Relaxed structures from a DFT study of interstitial B at the perfect 60° dislocation in Si (Fd-3m)

They can include metastable forms and reference structures, such as a clean host or a free molecule. Learned potentials proposed many of the starting structures, and made any amorphous part.

The defect in the dipole's cell (BSi576, net moment 1 μB), relaxed in r2SCAN:
577
Lattice="18.2425 -18.9558 -1.0481 21.6862 18.9558 0.6063 0 0 15.3992" pbc="T T T"
Si 23.888 -0.407 -0.194
Si 26.046 0.446 -0.198
Si 17.626 -2.757 -0.061
Si 19.835 -16.198 0.026
Si 22.117 -15.402 0.033
Si 15.476 -3.59 0.01
Si 22.096 -3.562 -0.033
Si 24.305 -2.753 -0.014
Si 15.498 -15.416 0.09
Si 22.278 -13.034 0.08
Si 24.55 -12.274 0.117
Si 17.852 -12.242 0.102
Si 17.892 -9.883 0.116
Si 24.591 -9.88 0.111
Si 20.102 -9.083 0.089
Si 20.044 -6.72 0.055
Si 26.833 -6.657 0.12
Si 15.642 -5.94 0.093
Si 22.254 -5.928 0.052
Si 29.074 -3.312 0.135
Si 11.293 -3.176 0.149
Si 15.647 -13.065 0.153
Si 13.545 -9.132 0.188
Si 26.847 -9.082 0.168
Si 13.499 -6.817 0.154
Si 29.086 -5.765 0.183
Si 10.89 -0.927 0.335
Si 11.344 -9.855 0.36
Si 31.5 -2.588 0.356
Si 9.123 -6.142 0.487
Si 38.818 -0.422 0.543
Si 6.908 -6.785 0.606
Si 9.138 -3.856 0.592
Si 32.217 -0.278 0.605
Si 34.508 0.432 0.579
Si 4.984 -2.747 0.762
Si 34.964 2.765 0.759
Si 33.035 6.801 0.911
Si 5.431 -0.413 0.977
Si 7.706 0.31 1.044
Si 1.161 0.414 0.991
Si 30.805 3.931 1.005
Si 8.402 2.617 1.138
Si 30.809 6.202 1.052
Si 28.599 9.864 1.14
Si 28.709 3.05 1.242
Si 10.845 3.287 1.343
Si 10.843 5.739 1.297
Si 26.476 6.751 1.262
Si 13.085 9.057 1.312
Si 26.416 9.086 1.27
Si 24.298 13.064 1.345
Si 24.478 3.571 1.448
Si 17.68 5.915 1.424
Si 24.313 5.923 1.374
Si 13.096 6.632 1.357
Si 19.892 6.711 1.419
Si 19.836 9.076 1.393
Si 15.335 9.877 1.362
Si 22.049 9.875 1.368
Si 22.091 12.236 1.394
Si 15.372 12.281 1.355
Si 17.649 13.038 1.407
Si 24.451 15.416 1.422
Si 15.627 2.727 1.49
Si 22.324 2.742 1.517
Si 17.836 3.549 1.504
Si 17.801 15.412 1.452
Si 20.102 16.195 1.478
Si 29.152 0.832 1.594
Si 13.976 -0.453 1.675
Si 20.547 -0.413 1.71
Si 16.115 0.391 1.659
Si 22.729 0.399 1.705
Si 27.206 -0.335 1.781
Si 18.751 -3.565 1.881
Si 25.53 -3.515 1.943
Si 14.374 -2.802 1.929
Si 20.934 -2.761 1.868
Si 16.535 -16.229 1.991
Si 18.769 -15.396 1.962
Si 18.936 -13.035 2.015
Si 21.173 -12.238 2.006
Si 21.219 -9.871 2.013
Si 16.8 -9.088 2.046
Si 23.456 -9.085 2.026
Si 16.736 -6.736 2.018
Si 23.413 -6.707 1.987
Si 18.92 -5.924 1.972
Si 25.646 -5.896 2.023
Si 27.774 -2.646 2.005
Si 14.592 -12.243 2.086
Si 14.617 -9.909 2.108
Si 27.974 -9.925 2.111
Si 30.225 -6.621 2.131
Si 12.432 -6.178 2.132
Si 12.36 -3.897 2.054
Si 32.511 -5.867 2.237
Si 10.234 -9.145 2.321
Si 32.632 -3.475 2.27
Si 10.226 -6.848 2.377
Si 34.982 -2.745 2.355
Si 35.523 -0.418 2.478
Si 37.789 0.389 2.48
Si 31.276 0.728 2.49
Si 5.861 -5.966 2.555
Si 8.118 -2.95 2.553
Si 5.931 -3.639 2.655
Si 33.994 3.646 2.707
Si 10.842 -0.891 2.78
Si 31.794 2.985 2.836
Si 34.074 5.972 2.801
Si 2.196 -0.401 2.915
Si 4.481 0.405 2.948
Si 8.563 -0.669 2.965
Si 4.959 2.741 3.005
Si 29.707 6.871 3.01
Si 7.304 3.463 3.066
Si 7.423 5.854 3.098
Si 29.69 9.165 3.057
Si 27.557 6.029 3.199
Si 9.711 6.596 3.199
Si 11.962 9.9 3.218
Si 25.32 9.91 3.191
Si 25.344 12.243 3.246
Si 12.153 2.626 3.322
Si 27.662 3.697 3.251
Si 14.29 5.877 3.301
Si 21.015 5.917 3.347
Si 16.523 6.698 3.334
Si 23.202 6.722 3.299
Si 16.479 9.08 3.296
Si 23.141 9.077 3.284
Si 18.718 9.867 3.317
Si 18.762 12.238 3.33
Si 21.007 13.03 3.33
Si 19 2.75 3.448
Si 25.57 2.782 3.39
Si 14.401 3.495 3.38
Si 21.185 3.557 3.425
Si 21.177 15.391 3.392
Si 23.424 16.219 3.375
Si 12.691 0.308 3.503
Si 17.226 -0.42 3.623
Si 19.391 0.403 3.609
Si 23.893 -0.402 3.67
Si 26.054 0.462 3.668
Si 22.099 -3.56 3.813
Si 17.631 -2.763 3.795
Si 24.312 -2.748 3.833
Si 19.83 -16.198 3.875
Si 15.487 -15.423 3.928
Si 22.111 -15.396 3.882
Si 22.276 -13.03 3.928
Si 17.849 -12.247 3.949
Si 20.101 -9.085 3.936
Si 20.045 -6.72 3.9
Si 15.639 -5.949 3.948
Si 22.257 -5.926 3.898
Si 15.485 -3.595 3.855
Si 11.216 -2.99 3.864
Si 15.641 -13.068 3.99
Si 24.549 -12.269 3.963
Si 17.891 -9.887 3.964
Si 24.592 -9.877 3.959
Si 26.848 -9.08 4.016
Si 26.836 -6.656 3.97
Si 29.089 -5.77 4.031
Si 29.081 -3.321 3.983
Si 13.547 -9.17 4.065
Si 13.511 -6.861 4.058
Si 11.341 -9.886 4.21
Si 31.517 -2.647 4.197
Si 9.131 -6.087 4.329
Si 32.172 -0.335 4.322
Si 9.131 -3.79 4.419
Si 38.812 -0.43 4.393
Si 34.472 0.412 4.392
Si 6.916 -6.744 4.458
Si 5.004 -2.749 4.628
Si 34.95 2.747 4.594
Si 1.139 0.416 4.835
Si 30.816 3.818 4.817
Si 33.024 6.764 4.756
Si 5.531 -0.425 4.871
Si 30.809 6.112 4.881
Si 7.876 0.289 4.983
Si 8.436 2.623 4.999
Si 28.595 9.906 5.002
Si 26.427 6.857 5.086
Si 26.393 9.167 5.106
Si 28.712 2.997 5.222
Si 10.861 3.296 5.202
Si 10.851 5.745 5.151
Si 24.301 5.939 5.223
Si 13.101 6.634 5.207
Si 13.089 9.058 5.161
Si 19.834 9.079 5.245
Si 15.344 9.861 5.217
Si 22.049 9.877 5.219
Si 22.09 12.239 5.248
Si 15.388 12.253 5.215
Si 24.304 13.054 5.2
Si 15.617 2.727 5.336
Si 24.458 3.583 5.304
Si 17.678 5.913 5.273
Si 19.891 6.711 5.27
Si 17.66 13.02 5.265
Si 17.828 15.386 5.32
Si 24.461 15.412 5.284
Si 20.111 16.186 5.333
Si 22.307 2.754 5.364
Si 17.832 3.544 5.353
Si 13.845 -0.499 5.497
Si 16.013 0.379 5.493
Si 22.698 0.409 5.538
Si 20.539 -0.414 5.551
Si 27.217 -0.338 5.639
Si 18.754 -3.57 5.733
Si 20.934 -2.761 5.715
Si 16.523 -16.23 5.836
Si 18.762 -15.401 5.811
Si 23.409 -6.71 5.836
Si 18.925 -5.928 5.821
Si 12.288 -3.73 5.816
Si 25.527 -3.517 5.79
Si 14.376 -2.806 5.767
Si 27.773 -2.65 5.848
Si 18.931 -13.041 5.865
Si 14.599 -12.268 5.937
Si 21.169 -12.242 5.856
Si 21.215 -9.874 5.862
Si 16.801 -9.091 5.895
Si 23.453 -9.089 5.876
Si 16.743 -6.737 5.868
Si 12.384 -6.054 5.946
Si 25.643 -5.898 5.872
Si 14.63 -9.942 5.966
Si 27.973 -9.924 5.96
Si 30.225 -6.625 5.982
Si 32.515 -5.889 6.087
Si 32.64 -3.506 6.119
Si 10.24 -9.134 6.157
Si 10.218 -6.832 6.214
Si 34.982 -2.758 6.203
Si 31.369 0.664 6.239
Si 35.497 -0.426 6.309
Si 37.772 0.386 6.323
Si 29.07 0.896 6.268
Si 5.873 -5.949 6.416
Si 8.179 -2.945 6.427
Si 5.974 -3.621 6.521
Si 34.004 3.633 6.553
Si 34.078 5.96 6.646
Si 31.818 2.943 6.675
Si 2.16 -0.4 6.751
Si 4.432 0.414 6.761
Si 4.954 2.744 6.847
Si 29.714 6.851 6.832
Si 8.767 -0.723 6.923
Si 7.301 3.476 6.906
Si 7.42 5.862 6.942
Si 29.703 9.154 6.889
Si 27.566 3.915 7.024
Si 27.499 6.192 7.015
Si 9.71 6.599 7.046
Si 23.14 9.083 7.138
Si 11.962 9.897 7.067
Si 25.323 9.913 7.067
Si 25.355 12.249 7.11
Si 12.157 2.593 7.181
Si 25.568 2.79 7.23
Si 14.399 3.483 7.233
Si 14.288 5.867 7.153
Si 21.016 5.919 7.201
Si 16.522 6.689 7.188
Si 23.202 6.729 7.155
Si 16.48 9.07 7.154
Si 18.717 9.864 7.175
Si 18.76 12.235 7.195
Si 21.002 13.028 7.186
Si 23.408 16.217 7.224
Si 18.999 2.752 7.3
Si 21.184 3.558 7.281
Si 21.164 15.39 7.255
Si 17.216 -0.416 7.443
Si 12.755 0.28 7.427
Si 19.39 0.403 7.447
Si 23.811 -0.404 7.499
Si 25.951 0.433 7.478
Si 17.624 -2.758 7.639
Si 19.827 -16.203 7.726
Si 22.111 -15.405 7.733
Si 22.251 -5.929 7.746
Si 15.475 -3.592 7.71
Si 22.093 -3.563 7.66
Si 24.297 -2.743 7.674
Si 15.491 -15.427 7.783
Si 15.641 -13.076 7.847
Si 22.275 -13.037 7.778
Si 24.548 -12.276 7.815
Si 17.846 -12.247 7.798
Si 17.889 -9.888 7.813
Si 24.59 -9.882 7.809
Si 20.099 -9.086 7.786
Si 20.042 -6.723 7.752
Si 26.832 -6.66 7.817
Si 15.64 -5.944 7.791
Si 29.077 -3.321 7.826
Si 11.294 -3.172 7.848
Si 13.543 -9.14 7.883
Si 26.846 -9.085 7.865
Si 13.498 -6.823 7.851
Si 29.084 -5.774 7.879
Si 31.516 -2.659 8.024
Si 10.892 -0.924 8.035
Si 11.344 -9.867 8.051
Si 32.233 -0.367 8.107
Si 9.124 -6.134 8.188
Si 6.909 -6.775 8.308
Si 9.139 -3.85 8.293
Si 38.779 -0.419 8.262
Si 34.494 0.402 8.251
Si 34.96 2.736 8.438
Si 4.982 -2.746 8.465
Si 30.824 3.833 8.649
Si 33.035 6.784 8.592
Si 5.431 -0.412 8.68
Si 7.706 0.309 8.745
Si 1.137 0.41 8.7
Si 28.966 0.971 8.666
Si 30.828 6.126 8.716
Si 8.402 2.616 8.838
Si 28.595 9.877 8.844
Si 28.629 3.216 8.922
Si 10.845 3.285 9.042
Si 10.843 5.736 8.995
Si 26.435 6.832 8.995
Si 13.086 9.049 9.01
Si 26.394 9.146 8.988
Si 17.681 5.916 9.128
Si 24.3 5.933 9.079
Si 13.097 6.626 9.055
Si 19.893 6.711 9.124
Si 19.836 9.076 9.099
Si 15.341 9.857 9.072
Si 22.048 9.876 9.073
Si 22.09 12.236 9.099
Si 15.38 12.25 9.075
Si 17.649 13.032 9.127
Si 24.299 13.058 9.053
Si 24.45 15.412 9.127
Si 15.628 2.727 9.191
Si 22.312 2.749 9.221
Si 17.836 3.55 9.207
Si 24.465 3.578 9.154
Si 17.797 15.406 9.198
Si 20.094 16.194 9.197
Si 13.977 -0.453 9.377
Si 20.533 -0.412 9.417
Si 27.188 -0.296 9.422
Si 16.117 0.391 9.363
Si 22.707 0.405 9.415
Si 18.751 -3.567 9.58
Si 25.52 -3.508 9.626
Si 14.375 -2.803 9.629
Si 20.934 -2.76 9.565
Si 16.519 -16.229 9.694
Si 18.758 -15.399 9.66
Si 18.931 -13.037 9.712
Si 21.168 -12.241 9.703
Si 21.215 -9.873 9.709
Si 16.795 -9.095 9.743
Si 23.451 -9.089 9.723
Si 16.734 -6.741 9.716
Si 23.407 -6.708 9.681
Si 18.918 -5.927 9.669
Si 25.638 -5.898 9.715
Si 27.756 -2.631 9.678
Si 14.578 -12.261 9.779
Si 14.61 -9.922 9.803
Si 27.966 -9.938 9.808
Si 30.207 -6.646 9.83
Si 12.434 -6.18 9.829
Si 12.362 -3.899 9.752
Si 31.02 0.7 9.757
Si 32.494 -5.885 9.942
Si 10.24 -9.149 10.012
Si 32.578 -3.497 9.979
Si 10.229 -6.851 10.073
Si 34.929 -2.727 10.084
Si 35.412 -0.384 10.229
Si 37.718 0.393 10.198
Si 5.861 -5.963 10.258
Si 8.12 -2.949 10.254
Si 5.933 -3.637 10.356
Si 33.967 3.595 10.382
Si 10.844 -0.893 10.48
Si 31.775 2.847 10.513
Si 34.057 5.934 10.482
Si 2.189 -0.402 10.616
Si 4.476 0.403 10.649
Si 8.566 -0.668 10.665
Si 4.955 2.739 10.704
Si 29.728 6.846 10.674
Si 29.701 9.146 10.738
Si 7.301 3.459 10.765
Si 7.419 5.848 10.796
Si 27.642 3.768 10.936
Si 27.553 6.081 10.894
Si 9.708 6.587 10.896
Si 11.956 9.883 10.913
Si 25.317 9.918 10.926
Si 12.153 2.624 11.022
Si 14.289 5.875 11.003
Si 16.523 6.694 11.041
Si 23.201 6.723 11.009
Si 16.479 9.076 11.009
Si 23.14 9.078 10.99
Si 18.718 9.864 11.025
Si 18.763 12.234 11.043
Si 25.344 12.248 10.964
Si 21.006 13.029 11.036
Si 25.576 2.791 11.09
Si 14.401 3.494 11.081
Si 21.185 3.556 11.133
Si 21.015 5.916 11.055
Si 21.177 15.391 11.102
Si 23.425 16.217 11.08
Si 12.691 0.307 11.205
Si 19 2.75 11.153
Si 17.229 -0.42 11.331
Si 19.395 0.403 11.321
Si 23.92 -0.391 11.357
Si 26.089 0.472 11.358
Si 22.104 -3.554 11.51
Si 17.634 -2.763 11.496
Si 24.317 -2.742 11.528
Si 19.822 -16.2 11.573
Si 15.517 -15.371 11.633
Si 22.102 -15.402 11.58
Si 22.265 -13.039 11.627
Si 17.861 -12.228 11.647
Si 20.107 -9.077 11.634
Si 20.049 -6.714 11.599
Si 15.641 -5.949 11.646
Si 22.26 -5.921 11.596
Si 15.487 -3.596 11.555
Si 11.217 -2.994 11.562
Si 15.655 -13.031 11.691
Si 24.536 -12.287 11.662
Si 17.897 -9.873 11.663
Si 24.571 -9.902 11.658
Si 26.82 -9.123 11.713
Si 26.782 -6.721 11.664
Si 29.01 -5.874 11.725
Si 28.934 -3.482 11.664
Si 30.94 -0.485 11.7
Si 13.548 -9.171 11.762
Si 13.512 -6.862 11.755
Si 31.247 -2.795 11.825
Si 11.344 -9.893 11.902
Si 9.134 -6.093 12.026
Si 9.132 -3.795 12.118
Si 38.791 -0.424 12.088
Si 6.92 -6.756 12.151
Si 34.432 0.571 12.172
Si 5.009 -2.748 12.329
Si 34.989 2.85 12.314
Si 33.034 6.756 12.443
Si 1.125 0.418 12.53
Si 30.849 3.807 12.481
Si 5.535 -0.425 12.568
B 32.517 0.348 12.575
Si 30.823 6.1 12.555
Si 7.879 0.288 12.682
Si 8.436 2.623 12.698
Si 28.784 2.884 12.746
Si 28.603 9.891 12.689
Si 26.455 6.821 12.824
Si 26.408 9.14 12.828
Si 10.86 3.295 12.901
Si 10.849 5.744 12.85
Si 24.313 5.934 12.927
Si 13.099 6.633 12.908
Si 13.085 9.057 12.863
Si 19.836 9.073 12.949
Si 15.336 9.87 12.924
Si 22.05 9.875 12.924
Si 22.093 12.236 12.95
Si 15.374 12.268 12.925
Si 24.305 13.057 12.911
Si 15.616 2.725 13.038
Si 24.467 3.578 13.007
Si 17.677 5.91 12.978
Si 19.891 6.707 12.975
Si 17.649 13.03 12.967
Si 17.808 15.399 13.023
Si 24.467 15.413 12.988
Si 20.099 16.191 13.033
Si 29.361 0.625 13.116
Si 22.317 2.748 13.069
Si 17.831 3.542 13.057
Si 13.844 -0.501 13.198
Si 16.011 0.377 13.195
Si 22.742 0.407 13.246
Si 20.57 -0.41 13.257
Si 27.269 -0.339 13.348
Si 18.762 -3.565 13.434
Si 20.944 -2.759 13.417
Si 16.527 -16.219 13.539
Si 18.765 -15.397 13.513
Si 23.401 -6.715 13.539
Si 18.933 -5.922 13.521
Si 12.287 -3.735 13.516
Si 25.51 -3.531 13.496
Si 14.375 -2.809 13.467
Si 18.931 -13.036 13.565
Si 14.616 -12.238 13.644
Si 21.169 -12.242 13.557
Si 21.213 -9.874 13.563
Si 16.811 -9.078 13.596
Si 23.449 -9.094 13.576
Si 16.749 -6.727 13.568
Si 12.382 -6.06 13.645
Si 25.633 -5.913 13.573
Si 27.745 -2.675 13.557
Si 14.639 -9.919 13.669
Si 27.968 -9.928 13.661
Si 30.208 -6.627 13.68
Si 32.487 -5.825 13.776
Si 32.561 -3.405 13.788
Si 10.239 -9.149 13.852
Si 10.217 -6.844 13.911
Si 34.948 -2.705 13.88
Si 35.499 -0.378 14.025
Si 37.779 0.396 14.029
Si 5.878 -5.957 14.111
Si 8.181 -2.948 14.126
Si 5.977 -3.627 14.219
Si 31.47 0.899 14.174
Si 34.029 3.7 14.279
Si 2.166 -0.396 14.438
Si 34.094 6.012 14.359
Si 4.436 0.415 14.454
Si 4.954 2.745 14.544
Si 31.815 3.15 14.46
Si 29.728 6.832 14.517
Si 8.767 -0.725 14.623
Si 7.301 3.475 14.606
Si 7.418 5.86 14.642
Si 29.7 9.137 14.579
Si 27.674 3.689 14.68
Si 27.566 6.018 14.698
Si 9.708 6.597 14.747
Si 23.147 9.078 14.838
Si 11.958 9.897 14.769
Si 25.333 9.901 14.774
Si 25.362 12.24 14.814
Si 12.155 2.593 14.881
Si 25.587 2.773 14.927
Si 14.396 3.484 14.933
Si 14.285 5.869 14.854
Si 21.022 5.914 14.902
Si 16.518 6.691 14.889
Si 23.209 6.723 14.855
Si 16.476 9.073 14.853
Si 18.714 9.864 14.871
Si 18.759 12.234 14.886
Si 21.002 13.028 14.882
Si 21.17 15.39 14.943
Si 23.41 16.223 14.919
Si 19.003 2.749 15.001
Si 21.189 3.553 14.982
Si 17.223 -0.416 15.141
Si 12.752 0.279 15.126
Si 19.4 0.401 15.144
